Relaxed crystal structures

IrZn2 (P4/mmm), relaxed in r2SCAN:
{"group": "P4/mmm", "cell": {"a": 4.222, "c": 2.814}, "sites": [["Ir", "1a", 0, 0, 0], ["Zn", "2e", 0, 0.5, 0.5]]}

RhCuZn2 (I4/mmm), relaxed in r2SCAN:
{"group": "I4/mmm", "cell": {"a": 3.907, "c": 6.768}, "sites": [["Rh", "2a", 0, 0, 0], ["Cu", "2b", 0, 0, 0.5], ["Zn", "4d", 0, 0.5, 0.25]]}

NbCuZn6 (Fm-3m), relaxed in r2SCAN:
{"group": "Fm-3m", "cell": {"a": 7.747}, "sites": [["Nb", "4a", 0, 0, 0], ["Cu", "4b", 0.5, 0.5, 0.5], ["Zn", "24d", 0, 0.25, 0.25]]}
